Relaxed structures: Nb2Ni

Films of Nb2Ni with (100) faces were cut to different thicknesses. Each has the bulk's composition, and bare surfaces. The in-plane lattice was held at the bulk's, and all atoms relaxed.

The (100) surface of Nb2Ni (I4/mcm), 6.2 Å film, relaxed in r2SCAN:
12
Lattice="6.2044 0 0 0 4.8553 0 0 0 18.0277" pbc="T T F"
Nb 1.063 0 6.754
Nb 5.141 2.428 6.754
Ni 3.102 1.214 7.402
Ni 3.102 3.641 7.402
Nb 5.219 0 8.442
Nb 0.985 2.428 8.442
Nb 2.117 0 9.586
Nb 4.088 2.428 9.586
Ni 0 1.214 10.625
Ni 0 3.641 10.625
Nb 4.165 0 11.274
Nb 2.039 2.428 11.274

The (100) surface of Nb2Ni (I4/mcm), 6.2 Å film, relaxed in PBEsol:
12
Lattice="6.1623 0 0 0 4.8168 0 0 0 18.0277" pbc="T T F"
Nb 1.013 0 6.804
Nb 5.15 2.408 6.804
Ni 3.081 1.204 7.383
Ni 3.081 3.613 7.383
Nb 5.158 0 8.461
Nb 1.004 2.408 8.461
Nb 2.077 0 9.567
Nb 4.086 2.408 9.567
Ni 0 1.204 10.645
Ni 0 3.613 10.645
Nb 4.094 0 11.224
Nb 2.069 2.408 11.224

The (100) surface of Nb2Ni (I4/mcm), 9.2 Å film, relaxed in r2SCAN:
18
Lattice="6.2044 0 0 0 4.8553 0 0 0 21.1088" pbc="T T F"
Nb 1.009 0 6.749
Nb 5.195 2.428 6.749
Ni 3.102 1.214 7.391
Ni 3.102 3.641 7.391
Nb 5.207 0 8.439
Nb 0.997 2.428 8.439
Nb 2.107 0 9.553
Nb 4.098 2.428 9.553
Ni 0 1.214 10.554
Ni 0 3.641 10.554
Nb 4.098 0 11.556
Nb 2.107 2.428 11.556
Nb 0.997 0 12.67
Nb 5.207 2.428 12.67
Ni 3.102 1.214 13.718
Ni 3.102 3.641 13.718
Nb 5.195 0 14.36
Nb 1.009 2.428 14.36

The (100) surface of Nb2Ni (I4/mcm), 9.2 Å film, relaxed in PBEsol:
18
Lattice="6.1623 0 0 0 4.8168 0 0 0 21.1088" pbc="T T F"
Nb 0.98 0 6.789
Nb 5.183 2.408 6.789
Ni 3.081 1.204 7.39
Ni 3.081 3.613 7.39
Nb 5.155 0 8.463
Nb 1.007 2.408 8.463
Nb 2.098 0 9.552
Nb 4.065 2.408 9.552
Ni 0 1.204 10.554
Ni 0 3.613 10.554
Nb 4.065 0 11.557
Nb 2.098 2.408 11.557
Nb 1.007 0 12.646
Nb 5.155 2.408 12.646
Ni 3.081 1.204 13.719
Ni 3.081 3.613 13.719
Nb 5.183 0 14.319
Nb 0.98 2.408 14.319
